Computed properties of Mg3CdHf4Bi4 (Amm2)

This crystal was derived from MgHfBi (I4/mmm; itself a constructed crystal) by replacing 25% of the Mg by Cd in an ordered pattern.

VASP relaxed the cell in r2SCAN, with PBE PAW potentials (Mg, Cd, Hf_pv, Bi_d), a 450 eV cutoff, Gaussian smearing of 0.1 eV. A copy was also relaxed with PBEsol (VASP) and the machine-learned potential PET-OMat-S.

Computing times, on virtual CPUs of a shared Intel Xeon server
Method | k-points | One run
r2SCAN (VASP) | 5×6×6 | 4 min on 4 CPUs
PBEsol (VASP) | 5×6×6 | 3.6 min on 2 CPUs
PET-OMat-S | n/a | under 1 s on 1 CPU
One run is the wall time to compute the 12-atom cell from scratch, at fixed geometry with those k-points, plus any analysis of its bands, orbitals and charges, which differs between methods.

The density of states is a broadened average over interpolated bands, and can be 20% or more from the value at the Fermi level itself. The k-mesh alone can make changes of about 3% in the density of states, so its trend here is hardly resolved.

Property | r2SCAN | PBEsol | PET-OMat-S
Formation energy (eV/atom) | −0.236 | −0.223 | −0.165
Volume per atom (Å³) | 24.27 | 23.74 | 25.03
Bulk modulus (GPa) | n/a | n/a | 60
Density of states within 0.4 eV of E_F (states/eV per atom) | 0.43 | 0.46 | n/a

It has no band gap in r2SCAN, and the states at the Fermi level are mainly Hf d.

At 0 K, PET-OMat-S finds no imaginary vibration in a supercell of 48 atoms.

The crystal is orthorhombic (Amm2). Its primitive cell in POSCAR format:
Mg3CdHf4Bi4
1.0
-4.4086 4.4086 0
-4.4192 -4.4192 0
2.2096 2.2096 7.4758
Cd Mg Hf Bi
1 3 4 4
Direct
0 0.1439 0.2879
0.5 0.6533 0.3065
0.5 0.3484 0.6968
0 0.8491 0.6982
0.7496 0.2518 0.001
0.2504 0.7492 0.001
0.2504 0.2518 0.001
0.7496 0.7492 0.001
0 0.3517 0.7034
0.5 0.853 0.7061
0.5 0.1491 0.2981
0 0.6496 0.2992